Relaxed surfaces of MgCr3N4 (P21/m)

Miller indices refer to the conventional cell with roughly a = 8.3 Å, b = 2.9 Å, c = 6.0 Å, beta = 90.3°. A slab's termination, or an adsorbate's site, needn't be the most stable one. Unless it was free, the lattice is the bulk crystal's, which may come from another functional.

A (100) slab (24 Cr, 8 Mg and 32 N atoms), relaxed in RPBE:
64
Lattice="5.8204 0 0 -0.0054 6.0419 0 0 0 29.0512" pbc="T T F"
Mg 0.691 0.677 7.09
Mg 3.601 0.677 7.09
N 2.18 2.323 7.183
N 5.09 2.323 7.183
N 2.121 5.079 7.158
N 5.031 5.079 7.158
Cr 0.731 3.71 7.444
Cr 3.641 3.71 7.444
Cr 2.158 2.203 9.246
Cr 5.068 2.203 9.246
N 0.675 0.727 9.298
N 3.586 0.727 9.298
N 0.653 3.748 9.297
N 3.563 3.748 9.297
Cr 2.157 5.282 9.306
Cr 5.068 5.282 9.306
N 1.98 5.256 11.316
N 4.891 5.256 11.316
Cr 0.488 0.731 11.372
Cr 3.398 0.731 11.372
N 1.981 2.243 11.367
N 4.891 2.243 11.367
Cr 0.546 3.744 11.442
Cr 3.456 3.744 11.442
N 0.468 0.815 13.397
N 3.378 0.815 13.397
Cr 1.93 2.226 13.506
Cr 4.841 2.226 13.506
N 0.469 3.669 13.466
N 3.379 3.669 13.466
Mg 1.925 5.277 13.493
Mg 4.836 5.277 13.493
Cr 0.435 3.729 15.545
Cr 3.345 3.729 15.545
Mg 0.44 0.678 15.559
Mg 3.35 0.678 15.559
N 1.897 2.286 15.585
N 4.807 2.286 15.585
N 1.897 5.14 15.654
N 4.808 5.14 15.654
Cr 1.82 2.21 17.609
Cr 4.73 2.21 17.609
N 0.385 0.699 17.735
N 3.295 0.699 17.735
N 0.385 3.712 17.684
N 3.295 3.712 17.684
Cr 1.878 5.224 17.68
Cr 4.788 5.224 17.68
Cr 0.208 0.673 19.745
Cr 3.118 0.673 19.745
N 1.713 2.207 19.755
N 4.623 2.207 19.755
Cr 0.208 3.752 19.805
Cr 3.118 3.752 19.805
N 1.69 5.228 19.753
N 4.6 5.228 19.753
Cr 1.634 2.245 21.607
Cr 4.545 2.245 21.607
N 0.245 0.876 21.893
N 3.155 0.876 21.893
N 0.186 3.632 21.869
N 3.096 3.632 21.869
Mg 1.675 5.278 21.962
Mg 4.585 5.278 21.962

A (100) slab with H added as an adsorbate (48 Cr, 1 H, 16 Mg and 64 N atoms, net moment 0.8 μB), relaxed in RPBE with the first 64 atoms held:
129
Lattice="5.815 6.0419 0 -5.8258 6.0419 0 0 0 29.0512" pbc="T T F"
Mg -5.135 6.719 5.84
Mg -2.225 6.719 5.84
Mg 0.686 6.719 5.84
Mg 3.596 6.719 5.84
N -0.73 2.323 5.933
N 2.18 2.323 5.933
N -3.7 5.079 5.908
N -0.789 5.079 5.908
N 2.121 5.079 5.908
N -0.736 8.365 5.933
N 2.174 8.365 5.933
N -0.795 11.121 5.908
Cr -2.179 3.71 6.194
Cr 0.731 3.71 6.194
Cr -2.184 9.752 6.194
Cr 0.726 9.752 6.194
N 0.675 0.727 8.048
Cr -0.753 2.203 7.996
N -2.257 3.748 8.047
N 0.653 3.748 8.047
N 3.563 3.748 8.047
N -2.24 6.769 8.048
N 0.67 6.769 8.048
N 3.58 6.769 8.048
Cr -3.668 8.245 7.996
Cr -0.758 8.245 7.996
Cr 2.152 8.245 7.996
N 0.647 9.789 8.047
Cr -3.663 5.282 8.056
Cr -0.753 5.282 8.056
Cr 2.157 5.282 8.056
Cr 5.068 5.282 8.056
Cr 0.488 0.731 10.122
N -0.93 2.243 10.117
N 1.981 2.243 10.117
N -3.84 5.256 10.066
N -0.93 5.256 10.066
N 1.98 5.256 10.066
N 4.891 5.256 10.066
Cr -2.428 6.773 10.122
Cr 0.482 6.773 10.122
Cr 3.392 6.773 10.122
N -0.935 8.285 10.117
N 1.975 8.285 10.117
Cr -2.364 3.744 10.192
Cr 0.546 3.744 10.192
Cr 3.456 3.744 10.192
Cr 0.54 9.786 10.192
N 0.468 0.815 12.147
N -2.447 6.856 12.147
N 0.463 6.856 12.147
N 3.373 6.856 12.147
N -2.441 3.669 12.216
N 0.469 3.669 12.216
N 3.379 3.669 12.216
Mg -3.895 5.277 12.243
Mg -0.985 5.277 12.243
Mg 1.925 5.277 12.243
Mg 4.836 5.277 12.243
N 0.463 9.711 12.216
Cr -0.98 2.226 12.256
Cr 1.93 2.226 12.256
Cr -0.985 8.268 12.256
Cr 1.925 8.268 12.256
Mg 0.444 0.682 14.302
N -1.009 2.286 14.345
N 1.903 2.287 14.344
Cr -2.468 3.726 14.293
Cr 0.438 3.725 14.302
Cr 3.339 3.729 14.286
Mg -2.472 6.717 14.307
Mg 0.44 6.717 14.307
Mg 3.348 6.722 14.313
N -1.013 8.326 14.334
N 1.895 8.327 14.337
Cr 0.43 9.769 14.283
N -3.919 5.138 14.405
N -1.008 5.139 14.407
N 1.902 5.143 14.411
N 4.814 5.144 14.404
Cr -1.087 8.243 16.342
Cr -1.104 2.216 16.371
Cr 1.82 2.212 16.362
N -2.501 3.709 16.439
N 3.324 3.723 16.429
Cr -3.95 5.228 16.422
Cr -1.031 5.227 16.431
Cr 1.866 5.223 16.437
Cr 4.776 5.209 16.416
Cr 1.812 8.249 16.355
N 0.399 9.757 16.442
N 0.426 0.706 16.483
N 0.409 3.708 16.451
N -2.515 6.741 16.487
N 0.39 6.738 16.495
N 3.306 6.742 16.506
Cr 0.225 0.701 18.403
N -1.144 2.178 18.545
Cr 3.093 3.746 18.456
Cr -2.667 3.76 18.543
N -4.107 5.221 18.525
N -1.192 5.216 18.511
N 1.696 5.243 18.517
N 4.643 5.259 18.513
Cr -2.727 6.716 18.485
Cr 0.205 6.703 18.522
Cr 3.154 6.712 18.535
N -1.207 8.26 18.479
N 1.717 8.253 18.485
Cr 0.206 9.815 18.537
N 1.75 2.21 18.579
Cr 0.236 3.723 18.593
Cr -1.264 8.246 20.294
Cr 1.684 8.242 20.305
Cr -1.331 2.267 20.417
Cr 1.773 2.232 20.519
N -2.72 3.627 20.614
N 3.189 3.613 20.599
N -2.613 6.878 20.649
N 0.243 6.923 20.633
N 0.234 9.587 20.608
N 0.205 3.604 20.681
Mg -4.122 5.227 20.725
Mg -1.203 5.249 20.716
Mg 1.685 5.238 20.716
Mg 4.603 5.216 20.709
N 3.118 6.897 20.682
N 0.245 0.747 21.003
H 0.148 1 22

A (100) slab (48 Cr, 16 Mg and 64 N atoms, net moment 0.2 μB), relaxed in RPBE with the first 64 atoms held:
128
Lattice="5.815 6.0419 0 -5.8258 6.0419 0 0 0 29.0512" pbc="T T F"
Mg -5.135 6.719 5.84
Mg -2.225 6.719 5.84
Mg 0.686 6.719 5.84
Mg 3.596 6.719 5.84
N -0.73 2.323 5.933
N 2.18 2.323 5.933
N -3.7 5.079 5.908
N -0.789 5.079 5.908
N 2.121 5.079 5.908
N -0.736 8.365 5.933
N 2.174 8.365 5.933
N -0.795 11.121 5.908
Cr -2.179 3.71 6.194
Cr 0.731 3.71 6.194
Cr -2.184 9.752 6.194
Cr 0.726 9.752 6.194
N 0.675 0.727 8.048
Cr -0.753 2.203 7.996
N -2.257 3.748 8.047
N 0.653 3.748 8.047
N 3.563 3.748 8.047
N -2.24 6.769 8.048
N 0.67 6.769 8.048
N 3.58 6.769 8.048
Cr -3.668 8.245 7.996
Cr -0.758 8.245 7.996
Cr 2.152 8.245 7.996
N 0.647 9.789 8.047
Cr -3.663 5.282 8.056
Cr -0.753 5.282 8.056
Cr 2.157 5.282 8.056
Cr 5.068 5.282 8.056
Cr 0.488 0.731 10.122
N -0.93 2.243 10.117
N 1.981 2.243 10.117
N -3.84 5.256 10.066
N -0.93 5.256 10.066
N 1.98 5.256 10.066
N 4.891 5.256 10.066
Cr -2.428 6.773 10.122
Cr 0.482 6.773 10.122
Cr 3.392 6.773 10.122
N -0.935 8.285 10.117
N 1.975 8.285 10.117
Cr -2.364 3.744 10.192
Cr 0.546 3.744 10.192
Cr 3.456 3.744 10.192
Cr 0.54 9.786 10.192
N 0.468 0.815 12.147
N -2.447 6.856 12.147
N 0.463 6.856 12.147
N 3.373 6.856 12.147
N -2.441 3.669 12.216
N 0.469 3.669 12.216
N 3.379 3.669 12.216
Mg -3.895 5.277 12.243
Mg -0.985 5.277 12.243
Mg 1.925 5.277 12.243
Mg 4.836 5.277 12.243
N 0.463 9.711 12.216
Cr -0.98 2.226 12.256
Cr 1.93 2.226 12.256
Cr -0.985 8.268 12.256
Cr 1.925 8.268 12.256
Mg 0.444 0.676 14.309
N -1.009 2.284 14.339
N 1.9 2.285 14.337
Cr -2.469 3.726 14.294
Cr 0.437 3.726 14.294
Cr 3.343 3.728 14.287
Mg -2.472 6.718 14.306
Mg 0.44 6.718 14.309
Mg 3.351 6.718 14.312
N -1.015 8.326 14.334
N 1.896 8.325 14.336
Cr 0.432 9.769 14.288
N -3.92 5.137 14.403
N -1.008 5.139 14.404
N 1.902 5.14 14.407
N 4.811 5.138 14.407
Cr -1.08 2.206 16.363
Cr 1.828 2.206 16.356
N -2.516 3.709 16.432
N 0.395 3.71 16.432
N 3.302 3.713 16.437
Cr -3.929 5.223 16.427
Cr -1.02 5.224 16.427
Cr 1.893 5.221 16.432
Cr 4.806 5.22 16.433
Cr -1.085 8.248 16.35
Cr 1.828 8.246 16.356
N 0.385 9.754 16.433
N 0.391 0.7 16.486
N -2.525 6.739 16.48
N 0.382 6.741 16.49
N 3.294 6.743 16.498
Cr 0.222 0.677 18.498
N -1.179 2.203 18.524
N 1.723 2.201 18.515
Cr 0.222 3.74 18.54
Cr -2.672 3.75 18.547
Cr 3.109 3.751 18.528
N -4.118 5.218 18.497
N -1.207 5.224 18.5
N 1.695 5.239 18.505
N 4.604 5.232 18.505
Cr -2.715 6.709 18.484
Cr 0.206 6.705 18.515
Cr 3.143 6.717 18.527
N -1.209 8.255 18.484
N 1.713 8.257 18.488
Cr 0.209 9.8 18.534
Cr -1.276 8.248 20.315
Cr 1.683 8.262 20.319
Cr -1.26 2.229 20.404
Cr 1.623 2.219 20.384
N -2.717 3.617 20.62
N 0.209 3.63 20.622
N 3.144 3.595 20.617
N -2.651 6.895 20.626
N 0.238 6.917 20.629
N 0.22 9.624 20.603
N 0.249 0.837 20.655
Mg 1.686 5.248 20.713
Mg 4.603 5.247 20.712
Mg -4.132 5.256 20.704
Mg -1.223 5.254 20.707
N 3.125 6.89 20.66

A (100) slab with Cl added as an adsorbate (1 Cl, 48 Cr, 16 Mg and 64 N atoms, net moment 1.4 μB), relaxed in RPBE with the first 64 atoms held:
129
Lattice="5.815 6.0419 0 -5.8258 6.0419 0 0 0 29.0512" pbc="T T F"
Mg -5.135 6.719 5.84
Mg -2.225 6.719 5.84
Mg 0.686 6.719 5.84
Mg 3.596 6.719 5.84
N -0.73 2.323 5.933
N 2.18 2.323 5.933
N -3.7 5.079 5.908
N -0.789 5.079 5.908
N 2.121 5.079 5.908
N -0.736 8.365 5.933
N 2.174 8.365 5.933
N -0.795 11.121 5.908
Cr -2.179 3.71 6.194
Cr 0.731 3.71 6.194
Cr -2.184 9.752 6.194
Cr 0.726 9.752 6.194
N 0.675 0.727 8.048
Cr -0.753 2.203 7.996
N -2.257 3.748 8.047
N 0.653 3.748 8.047
N 3.563 3.748 8.047
N -2.24 6.769 8.048
N 0.67 6.769 8.048
N 3.58 6.769 8.048
Cr -3.668 8.245 7.996
Cr -0.758 8.245 7.996
Cr 2.152 8.245 7.996
N 0.647 9.789 8.047
Cr -3.663 5.282 8.056
Cr -0.753 5.282 8.056
Cr 2.157 5.282 8.056
Cr 5.068 5.282 8.056
Cr 0.488 0.731 10.122
N -0.93 2.243 10.117
N 1.981 2.243 10.117
N -3.84 5.256 10.066
N -0.93 5.256 10.066
N 1.98 5.256 10.066
N 4.891 5.256 10.066
Cr -2.428 6.773 10.122
Cr 0.482 6.773 10.122
Cr 3.392 6.773 10.122
N -0.935 8.285 10.117
N 1.975 8.285 10.117
Cr -2.364 3.744 10.192
Cr 0.546 3.744 10.192
Cr 3.456 3.744 10.192
Cr 0.54 9.786 10.192
N 0.468 0.815 12.147
N -2.447 6.856 12.147
N 0.463 6.856 12.147
N 3.373 6.856 12.147
N -2.441 3.669 12.216
N 0.469 3.669 12.216
N 3.379 3.669 12.216
Mg -3.895 5.277 12.243
Mg -0.985 5.277 12.243
Mg 1.925 5.277 12.243
Mg 4.836 5.277 12.243
N 0.463 9.711 12.216
Cr -0.98 2.226 12.256
Cr 1.93 2.226 12.256
Cr -0.985 8.268 12.256
Cr 1.925 8.268 12.256
Mg 0.445 0.674 14.311
N -1.011 2.283 14.335
N 1.902 2.283 14.335
Cr -2.466 3.729 14.295
Cr 0.439 3.725 14.293
Cr 3.346 3.73 14.291
Mg -2.469 6.719 14.311
Mg 0.44 6.719 14.309
Mg 3.35 6.718 14.312
N -1.016 8.327 14.336
N 1.897 8.326 14.333
Cr 0.432 9.768 14.293
N -3.917 5.139 14.406
N -1.008 5.139 14.404
N 1.901 5.138 14.402
N 4.81 5.139 14.408
Cr -1.073 2.204 16.363
Cr 1.844 2.205 16.352
N -2.525 3.711 16.431
N 0.381 3.711 16.421
N 3.295 3.713 16.435
Cr -3.91 5.224 16.432
Cr -1.011 5.222 16.429
Cr 1.895 5.223 16.433
Cr 4.802 5.223 16.436
Cr -1.082 8.248 16.363
Cr 1.838 8.247 16.35
N 0.38 9.755 16.426
N 0.383 0.698 16.484
N -2.532 6.742 16.501
N 0.375 6.739 16.483
N 3.282 6.738 16.5
Cr 0.214 0.666 18.497
N -1.195 2.208 18.487
N 1.721 2.211 18.475
Cr 0.211 3.774 18.541
N -4.108 5.231 18.497
N -1.21 5.234 18.519
N 1.698 5.229 18.501
N 4.597 5.234 18.512
Cr 0.195 6.698 18.509
Cr 3.105 6.697 18.539
N -1.199 8.258 18.496
N 1.713 8.264 18.474
Cr 0.207 9.801 18.511
Cr -2.643 3.765 18.568
Cr 3.119 3.765 18.558
Cr -2.652 6.704 18.551
Cr -1.25 2.223 20.335
Cr 1.707 2.193 20.291
Cr 1.684 8.245 20.289
Cr -1.268 8.265 20.358
N 0.26 3.539 20.521
N 0.27 6.94 20.533
N 0.273 0.847 20.596
N -2.659 3.606 20.623
N 3.115 3.611 20.62
N 0.25 9.634 20.582
Mg -4.106 5.235 20.707
Mg 4.605 5.249 20.72
N -2.662 6.888 20.668
N 3.133 6.895 20.65
Mg -1.152 5.246 21.069
Mg 1.649 5.24 21.05
Cl 0.238 5.229 23.156

A (100) slab (48 Cr, 16 Mg and 64 N atoms, net moment 1.8 μB), relaxed in RPBE with the first 64 atoms held:
128
Lattice="5.815 6.0419 0 -5.8258 6.0419 0 0 0 29.0512" pbc="T T F"
Mg -5.135 6.719 5.84
Mg -2.225 6.719 5.84
Mg 0.686 6.719 5.84
Mg 3.596 6.719 5.84
N -0.73 2.323 5.933
N 2.18 2.323 5.933
N -3.7 5.079 5.908
N -0.789 5.079 5.908
N 2.121 5.079 5.908
N -0.736 8.365 5.933
N 2.174 8.365 5.933
N -0.795 11.121 5.908
Cr -2.179 3.71 6.194
Cr 0.731 3.71 6.194
Cr -2.184 9.752 6.194
Cr 0.726 9.752 6.194
N 0.675 0.727 8.048
Cr -0.753 2.203 7.996
N -2.257 3.748 8.047
N 0.653 3.748 8.047
N 3.563 3.748 8.047
N -2.24 6.769 8.048
N 0.67 6.769 8.048
N 3.58 6.769 8.048
Cr -3.668 8.245 7.996
Cr -0.758 8.245 7.996
Cr 2.152 8.245 7.996
N 0.647 9.789 8.047
Cr -3.663 5.282 8.056
Cr -0.753 5.282 8.056
Cr 2.157 5.282 8.056
Cr 5.068 5.282 8.056
Cr 0.488 0.731 10.122
N -0.93 2.243 10.117
N 1.981 2.243 10.117
N -3.84 5.256 10.066
N -0.93 5.256 10.066
N 1.98 5.256 10.066
N 4.891 5.256 10.066
Cr -2.428 6.773 10.122
Cr 0.482 6.773 10.122
Cr 3.392 6.773 10.122
N -0.935 8.285 10.117
N 1.975 8.285 10.117
Cr -2.364 3.744 10.192
Cr 0.546 3.744 10.192
Cr 3.456 3.744 10.192
Cr 0.54 9.786 10.192
N 0.468 0.815 12.147
N -2.447 6.856 12.147
N 0.463 6.856 12.147
N 3.373 6.856 12.147
N -2.441 3.669 12.216
N 0.469 3.669 12.216
N 3.379 3.669 12.216
Mg -3.895 5.277 12.243
Mg -0.985 5.277 12.243
Mg 1.925 5.277 12.243
Mg 4.836 5.277 12.243
N 0.463 9.711 12.216
Cr -0.98 2.226 12.256
Cr 1.93 2.226 12.256
Cr -0.985 8.268 12.256
Cr 1.925 8.268 12.256
Mg 0.444 0.676 14.308
N -1.011 2.284 14.335
N 1.902 2.284 14.335
Cr -2.471 3.728 14.288
Cr 0.438 3.727 14.29
Cr 3.349 3.727 14.292
Mg -2.47 6.718 14.31
Mg 0.438 6.718 14.309
Mg 3.35 6.718 14.309
N -1.016 8.326 14.337
N 1.895 8.326 14.335
Cr 0.428 9.769 14.287
N -3.92 5.139 14.403
N -1.011 5.139 14.408
N 1.901 5.139 14.405
N 4.81 5.14 14.407
Cr 1.841 2.204 16.35
Cr 1.836 8.248 16.348
Cr -1.075 2.206 16.361
N -2.527 3.71 16.431
N 0.383 3.712 16.43
N 3.298 3.711 16.432
Cr -3.918 5.225 16.427
Cr -1.016 5.223 16.436
Cr 1.902 5.228 16.43
Cr 4.806 5.223 16.434
Cr -1.082 8.248 16.363
N 0.38 9.754 16.427
N 0.383 0.7 16.483
N -2.533 6.745 16.496
N 0.376 6.74 16.482
N 3.286 6.743 16.495
Cr 0.217 0.665 18.496
N -1.188 2.21 18.503
N 1.715 2.215 18.489
Cr -2.686 3.75 18.544
Cr 3.144 3.745 18.549
Cr 0.218 3.755 18.512
N -4.114 5.232 18.491
N -1.222 5.23 18.509
N 1.706 5.228 18.496
N 4.599 5.233 18.505
Cr -2.682 6.719 18.534
Cr 0.203 6.711 18.488
Cr 3.128 6.713 18.53
N -1.188 8.251 18.519
N 1.702 8.254 18.489
Cr 0.207 9.795 18.499
Cr 1.679 2.201 20.318
Cr 1.649 8.246 20.317
Cr -1.247 2.217 20.364
Cr -1.255 8.255 20.404
N 0.258 0.846 20.623
N -2.693 3.596 20.613
N 0.242 3.584 20.609
N 3.12 3.606 20.622
N 0.258 6.883 20.632
N 3.136 6.895 20.648
N 0.244 9.635 20.607
Mg -4.13 5.236 20.698
Mg -1.215 5.241 20.712
Mg 1.69 5.239 20.7
Mg 4.607 5.243 20.711
N -2.697 6.881 20.655
